Relaxed structures from a DFT study of an O vacancy near the interface of amorphous Al2O3 on amorphous InGaZnO4

They can include metastable forms and reference structures, such as a clean host or a free molecule. Learned potentials proposed many of the starting structures, and made any amorphous part.

A periodic cell (Al104Ga40In40O315Zn40, charge +2), relaxed in HSE06:
539
Lattice="11 11 0 -11 11 0 0 0 25.6374" pbc="T T T"
O 7.553 9.448 0.236
O 0.25 20.87 0.228
Ga -2.708 3.733 0.271
O -3.419 9.425 0.288
O 0.26 9.877 0.263
Ga -2.699 14.7 0.303
In 2.583 3.897 0.497
In 2.591 14.933 0.468
O 5.671 7.179 0.648
Zn 6.798 11.194 0.574
O -5.308 7.185 0.689
Zn -4.137 11.169 0.695
Zn 3.597 11.5 0.681
Zn -7.503 11.551 0.715
O -2.021 16.294 1.014
Ga 5.687 16.272 1.046
O -2.011 5.278 1.135
In -0.069 6.087 1.055
In -7.441 7.475 1.119
In 3.559 7.498 1.096
In -1.58 9.042 1.104
O 5.828 14.208 1.132
Ga -5.327 16.295 1.072
In -0.056 17.105 1.092
O 1.388 18.68 1.109
In -1.617 20.044 1.067
O 1.374 7.644 1.156
O -5.179 14.165 1.202
O 3.818 5.351 1.347
O 3.835 16.367 1.313
O -1.921 2.649 1.548
Zn -0.02 2.808 1.598
O 3.297 9.727 1.557
O 3.022 13.205 1.605
O 0.383 0.891 1.715
O -7.718 9.893 1.744
O -1.944 13.666 1.66
Zn -0.022 13.867 1.651
Zn -9.582 9.581 1.834
O 0.344 11.921 1.773
O -7.99 13.165 1.797
Zn 1.442 9.607 1.856
O 1 4.389 2.11
O 5.499 11.317 2.071
O 0.871 15.493 2.201
O -5.202 11.216 2.421
O -1.226 7.459 2.525
Ga 5.724 13.062 2.51
O -1.299 18.464 2.504
O 8.859 10.431 2.608
O -2.209 10.473 2.613
Ga -5.214 13.047 2.589
O -4.613 5.506 2.834
O -4.593 16.583 2.834
Zn -2.537 16.721 2.856
Zn -2.497 5.79 2.981
O -6.717 7.725 3.118
O 4.297 7.694 3.105
Ga 10.416 11.236 3.126
Ga -0.639 11.243 3.16
Zn -2.24 2.764 3.424
In 4.287 9.917 3.404
Ga 2.808 13.024 3.4
O 0.407 9.65 3.527
In -6.731 9.885 3.566
Ga -8.116 13.028 3.615
Zn -2.144 13.813 3.565
O 0.484 20.684 3.574
O 7.099 12.907 3.725
Ga 1.669 4.801 3.751
O 1.193 17.762 3.778
O -3.849 12.98 3.869
O 4.571 13.647 3.861
O -6.349 13.687 3.929
Zn 4.958 15.65 3.948
O 1.146 6.539 3.973
Ga -0.167 7.862 3.985
Zn -5.932 15.704 4.019
Ga 1.345 15.898 3.969
Ga -0.23 18.907 3.955
In -4.913 7.283 4.14
O 2.876 11.346 4.068
In 6.102 7.44 4.173
O 6.116 9.496 4.244
O -1.729 15.544 4.242
In -3.583 10.842 4.293
O -0.939 1.48 4.388
O -1.622 4.361 4.37
Zn 3.004 7.102 4.44
In 7.58 10.925 4.351
O 1.629 14.008 4.355
Zn 2.972 18.129 4.505
O 1.648 3.088 4.573
O -5.009 9.351 4.627
O -7.972 11.468 4.584
O -0.919 12.409 4.562
O 3.206 16.169 4.616
O 3.278 5.126 4.683
O -3.008 6.84 4.815
Zn 1.607 10.213 5.02
O 2.984 8.892 5.12
Zn -9.365 10.071 5.147
O -3.137 18.002 5.08
O -7.842 8.877 5.305
Zn -0.261 3.135 5.381
Ga -5.035 13.423 5.443
O -4.652 15.242 5.448
Ga 5.646 13.361 5.491
O 6.155 15.149 5.461
O -2.189 10.042 5.646
Zn 0.079 13.893 5.652
O -0.485 18.939 5.724
O -0.332 7.973 5.771
O 8.838 10.17 5.801
In -2.853 4.988 5.917
O 0.762 15.843 5.864
In -2.814 16.075 5.908
O -5.787 6.763 6.011
O 5.018 7.024 5.987
O 6.59 11.914 6.012
O -4.274 11.895 6.122
In 2.725 15.009 6.361
In 2.755 3.924 6.58
In -2.294 8.197 6.612
O 4.081 13.318 6.571
O -6.536 13.536 6.622
O 0.832 10.73 6.741
In -1.241 11.492 6.726
In -2.325 19.268 6.706
O 0.772 4.573 6.781
Zn 0.268 6.442 6.84
In -6.369 8.556 6.807
O -10.192 10.535 6.784
Zn -7.722 11.904 6.775
Zn 0.119 17.415 6.751
In 3.856 8.432 6.946
O -1.212 2.559 7.013
In 9.941 11.457 6.996
Zn 2.685 11.932 7.13
O -1.339 13.574 7.1
O 1.427 13.534 7.201
O -1.759 6.271 7.332
O 4.168 10.469 7.346
Zn 5.592 16.317 7.332
Zn 5.566 5.928 7.418
O -1.851 17.134 7.424
O 1.794 7.681 7.595
O -6.695 10.499 7.615
O 1.556 18.438 7.644
O -3.627 4.332 7.726
O -4.148 8.768 7.665
O 2.078 2.133 7.773
O 6.983 8.819 7.841
In 6.402 10.864 7.761
O 4.063 4.813 7.932
Ga 0.818 9.25 7.876
In -4.583 10.879 7.951
O -4.039 15.166 8.006
O 3.941 15.494 8.003
Ga 0.901 20.127 7.98
Ga -5.828 14.337 8.25
O -0.886 8.868 8.449
O 8.385 11.395 8.438
In 0.247 3.3 8.542
O -2.528 11.346 8.472
In 8.093 13.539 8.532
Ga 4.371 13.701 8.53
O -0.855 19.863 8.54
In -2.883 13.491 8.609
O 6.039 12.906 8.658
O -6.773 8.044 8.846
O -4.973 12.784 8.816
In 0.207 14.113 8.813
Zn -2.626 5.525 8.988
O 4.222 8.369 9.039
O 3.277 12.194 9.111
Zn -2.779 16.518 9.089
O -0.204 1.206 9.171
Ga 3.865 10.256 9.238
O -4.95 5.988 9.277
O 6.022 6.238 9.312
O 1.937 9.786 9.331
O -8.988 9.968 9.264
Zn 2.313 17.93 9.27
Zn -9.334 11.869 9.363
O -0.11 12.177 9.53
O -1.564 3.913 9.565
Zn 2.269 7.62 9.565
In -4.638 8.042 9.616
Ga -7.201 9.678 9.6
O -1.617 14.901 9.629
In 6.34 8.298 9.758
O 1.625 4.123 9.881
O 5.651 10.447 9.893
O -5.364 10.124 9.991
O 1.627 14.985 10.024
Ga -1.021 7.968 10.075
Zn 1.6 11.554 10.063
Ga -0.994 18.915 10.14
O -2.696 7.13 10.206
O -6.373 14.532 10.208
O -2.686 18.119 10.286
Ga 4.752 5.413 10.386
O 0.486 7.009 10.403
In 9.465 11.236 10.425
O 4.492 14.376 10.378
Ga 4.805 16.199 10.372
O 0.493 17.89 10.425
In -1.626 11.244 10.544
Zn 6.065 12.387 10.585
Zn -5.055 12.806 10.722
O -3.056 12.774 10.734
O 7.994 12.762 10.656
O 3.312 17.317 10.724
O 3.255 6.49 10.766
Ga 2.851 3.18 10.911
O -8.828 12.503 11.188
Ga 2.811 14.062 11.181
O -1.252 9.38 11.302
O -1.245 20.378 11.312
In -1.757 3.099 11.604
In 1.206 5.407 11.589
O -7.488 9.274 11.591
O 2.132 12.44 11.661
In -1.813 14.1 11.718
In 1.163 16.372 11.692
O 3.408 9.384 11.86
O -5.526 5.836 12.036
Zn -3.443 6.37 12.013
Ga -6.695 7.402 11.965
Ga 4.24 7.563 12.021
O 5.928 8.511 12.011
Zn -3.432 17.407 12.042
O 5.457 5.971 12.051
O -5.028 8.348 12.055
Zn -5.717 10.272 12.141
O 0.047 3.691 12.233
O -0.792 1.061 12.313
O -5.791 12.199 12.309
O 5.251 12.241 12.295
O -0.029 14.714 12.331
O 2.895 4.25 12.375
O -2.83 4.636 12.436
Zn 5.025 10.36 12.401
O -0.903 12.044 12.544
O -2.917 15.641 12.464
O 2.805 15.255 12.557
Ga 1.022 1.339 12.692
Ga 0.913 12.261 13.001
Ga -1.165 8.922 13.104
Ga -1.164 19.98 13.125
Ga -8.643 9.119 13.152
O -2.647 7.768 13.268
Ga 2.293 9.135 13.333
O -2.672 18.823 13.29
Zn 4.355 4.864 13.417
O 0.567 8.273 13.417
O 3.269 18.41 13.439
O 0.586 19.335 13.422
O 3.249 7.368 13.521
Zn 4.377 15.789 13.453
O 0.635 5.61 13.623
O -9.334 10.824 13.607
Ga -5.038 12.997 13.748
Ga 6.02 12.995 13.733
O 0.524 16.675 13.688
Ga -4.259 8.447 13.843
Ga 6.715 8.489 13.848
O -3.184 13.201 13.798
O 7.879 13.178 13.778
O 1.509 10.763 13.897
Al 0.115 3.979 14.049
O -5.127 14.809 14.009
O 5.94 14.803 14.012
Al -3.208 4.077 14.064
O -4.655 10.214 14.058
O 6.267 10.233 14.114
Al 0.061 15.036 14.142
Al -3.271 15.086 14.1
O 0.913 2.371 14.222
O 0.865 13.451 14.348
Al 0.671 6.976 14.643
O -1.465 9.988 14.562
O 9.556 10.016 14.614
Al 0.646 18.062 14.678
O -1.526 3.843 14.822
In -1.684 12.093 14.79
In 9.34 12.095 14.8
O -1.585 14.845 14.873
O -3.524 5.593 15.047
O -7.887 9.278 14.994
O 3.094 9.244 15.11
O -3.551 16.613 15.055
O -5.249 7.623 15.241
O 5.718 7.626 15.239
O 4.129 5.694 15.317
Al 3.636 7.517 15.331
Al -7.352 7.554 15.287
O 4.143 16.724 15.292
Al -9.074 10.507 15.394
O -5.645 12.438 15.417
O 5.363 12.472 15.417
O -0.779 7.26 15.586
Al 1.935 10.456 15.651
Al -4.771 10.921 15.677
Al 6.203 10.946 15.73
O 2.005 17.804 15.717
O -0.783 18.31 15.664
O 3.092 3.376 15.762
Al -5.166 5.726 15.827
O 1.981 6.763 15.752
O 3.083 14.415 15.792
Al -5.184 16.725 15.842
Al 1.422 2.483 15.993
O 0.718 4.226 15.952
Al -2.336 6.508 16.039
Al -1.155 9.001 16.025
O 0.695 15.28 16.021
Al -2.354 17.533 16.047
Al 2.472 5.029 16.054
Al 1.399 13.532 16.075
Al 2.47 16.07 16.056
O -3.14 11.324 16.236
O 7.855 11.322 16.243
O -8.741 11.965 16.24
Al -1.163 20.044 16.17
O -2.795 8.271 16.33
O 8.153 8.284 16.32
O 2.242 12.016 16.302
O 0.547 20.716 16.258
O -0.459 1.886 16.419
O 0.46 9.689 16.38
Al -6.386 13.77 16.405
Al 4.604 13.787 16.414
O -0.5 12.892 16.474
Al -1.169 3.584 16.64
Al -1.231 14.574 16.686
O -5.433 9.748 16.792
O 5.52 9.758 16.818
O -5.259 15.125 16.769
O 5.746 15.138 16.772
Al -4.454 8.228 16.947
Al 6.499 8.226 16.948
O -2.034 5.163 17.18
O 8.091 13.842 17.216
O -2.081 16.172 17.194
O -7.044 7.696 17.265
O 3.951 7.662 17.286
O -2.946 13.834 17.264
O -4.316 6.406 17.363
O -4.36 17.402 17.381
Al -3.704 4.361 17.601
Al -3.733 15.363 17.629
O 2.719 10.178 17.689
O 2.519 5.189 17.825
Al 4.167 9.308 17.848
O -8.197 10.212 17.756
Al -3.097 12.169 17.79
Al 7.905 12.192 17.775
O 2.516 16.234 17.828
Al -6.769 9.324 17.856
O -6.696 12.959 17.922
O 4.281 12.968 17.924
O 1.553 2.563 18.005
O 1.529 13.604 18.04
Al 1.071 20.63 17.961
Al 0.98 9.595 18.093
Al -8.332 12.055 18.108
Al 2.627 12.071 18.137
Al 2.721 6.858 18.318
Al 2.725 17.904 18.302
O -0.85 20.127 18.344
O -0.64 3.524 18.458
O -0.679 14.538 18.487
O 1.363 18.992 18.496
Al -0.085 1.793 18.623
Al 1.182 4.285 18.649
O 1.38 7.952 18.551
O -0.795 9.109 18.591
O 6.485 11.569 18.626
Al -0.115 12.808 18.65
Al 1.155 15.326 18.628
O -4.235 8.506 18.72
O 6.723 8.5 18.721
O -4.514 11.545 18.652
O 9.338 11.848 18.735
O -10.142 11.19 18.796
O 0.872 11.227 18.83
O -1.676 11.832 18.771
O 0.123 16.773 18.849
O 0.157 5.745 18.918
Al -1.518 5.058 19.195
Al -3.775 6.789 19.153
Al -1.54 16.084 19.189
Al -3.796 17.796 19.163
Al -0.293 18.469 19.202
O -3.521 4.765 19.314
O -2.033 6.837 19.31
Al -0.287 7.447 19.281
O -3.535 15.78 19.336
O -2.049 17.876 19.298
Al -5.877 12.533 19.471
Al 5.115 12.537 19.453
O -6.42 9.353 19.644
O 4.537 9.358 19.628
Al 9.503 10.302 19.57
Al -1.516 10.318 19.669
Al -4.608 9.977 19.803
Al 6.377 9.987 19.775
O 3.47 6.72 19.924
O -7.653 11.919 19.882
O 3.337 11.908 19.869
O 3.44 17.769 19.922
O 1.92 4.21 20.333
O -5.051 6.402 20.338
O 1.864 15.259 20.334
O 0.477 1.903 20.415
O 5.961 6.405 20.385
O 8.017 10.161 20.446
O 0.452 12.928 20.441
O 5.986 13.831 20.426
O -3.004 10.187 20.521
O -5.006 13.818 20.465
Al -6.154 7.776 20.744
Al 4.839 7.776 20.733
Al -10.008 11.179 20.679
Al 0.968 11.21 20.724
O 2.06 9.76 20.844
Al -4.837 15.636 20.812
Al 6.154 15.642 20.776
O -1.228 4.706 20.924
O -8.892 9.763 20.85
Al -7.221 10.509 20.931
Al 3.738 10.493 20.912
O -5.427 11.371 20.885
O 5.576 11.38 20.856
O -1.234 15.738 20.914
O 0.129 18.503 20.935
O 0.104 7.487 21.01
Al 2.938 16.498 21.035
O -0.533 21.323 21.012
Al 2.962 5.468 21.054
O -0.559 10.388 21.098
O 6.189 8.823 21.439
Al 1.317 2.978 21.463
O -4.796 8.789 21.468
Al 1.291 14.013 21.474
O 4.366 15.604 21.62
O 4.38 4.568 21.666
Al 1.681 19.172 21.747
Al 0.051 5.781 21.793
Al 1.66 8.17 21.774
Al -4.4 12.671 21.824
Al 6.598 12.691 21.786
Al 0.038 16.816 21.768
O -7.384 8.193 22.025
O 3.603 8.201 22.011
O 1.815 6.261 22.133
Al -3.407 9.624 22.145
Al 7.611 9.629 22.082
O 1.798 17.276 22.135
O 8.267 13.348 22.226
O -3.806 4.866 22.288
O -2.732 13.336 22.252
O -3.796 15.841 22.321
Al -2.121 4.194 22.374
Al -2.094 15.195 22.384
O -10.01 11.452 22.502
O 1.002 11.477 22.535
O -8.313 13.437 22.518
O 2.68 13.472 22.508
O 0.424 3.945 22.607
O 0.376 14.947 22.625
O 3.847 10.93 22.709
O -7.128 10.923 22.758
Al -0.39 21.215 22.82
Al -0.386 10.245 22.879
Al -6.861 14.348 22.932
Al 4.138 14.391 22.891
O -1.941 9.076 22.991
O 9.059 9.063 22.951
O -4.008 11.108 23.023
O 7.003 11.107 22.965
O -1.219 5.935 23.071
O 5.616 13.442 23.08
O -1.218 16.953 23.056
O -5.397 13.375 23.15
O 0.768 8.856 23.285
Al -8.545 11.821 23.297
Al 2.468 11.856 23.316
O 0.772 19.841 23.255
O 5.039 6.425 23.638
Al 4.131 7.877 23.641
Al 5.345 10.798 23.644
Al -4.402 5.76 23.704
O -5.95 6.452 23.657
Al -1.714 7.462 23.747
Al -6.843 7.913 23.657
Al -5.651 10.835 23.744
Al -4.415 16.73 23.73
Al -1.731 18.458 23.749
Al 8.683 12.692 23.838
Al -2.308 12.697 23.867
O 9.989 11.504 24.147
O -1.682 3.521 24.192
O -3.404 7.16 24.205
O 5.351 9.112 24.223
O -1.006 11.511 24.192
O -1.696 14.525 24.21
O -3.418 18.143 24.206
Al 0.111 3.862 24.299
O -5.619 9.13 24.263
Al 0.095 14.878 24.326
O -6.953 14.426 24.71
O 4.069 14.497 24.656
O 2.815 8.001 24.777
O 2.852 19.076 24.805
Al 1.043 8.38 25.02
O -8.859 11.49 24.961
O 2.142 11.514 24.976
Al -5.282 13.62 25.044
Al 5.703 13.626 24.97
Al 1.045 19.385 24.995
O -4.277 4.621 25.097
O 5.157 11.812 25.09
O 7.48 12.938 25.138
O -4.34 15.574 25.126
O 1.002 5.073 25.184
O -0.733 7.643 25.222
Al -4.444 8.193 25.212
Al 6.535 8.199 25.182
O -3.498 12.931 25.193
O 1.014 16.085 25.196
O -0.738 18.648 25.211
O 0.593 2.517 25.324
O -5.818 11.783 25.265
O 0.545 13.536 25.367
Al 0.422 0.686 25.478
Al 0.436 11.713 25.523
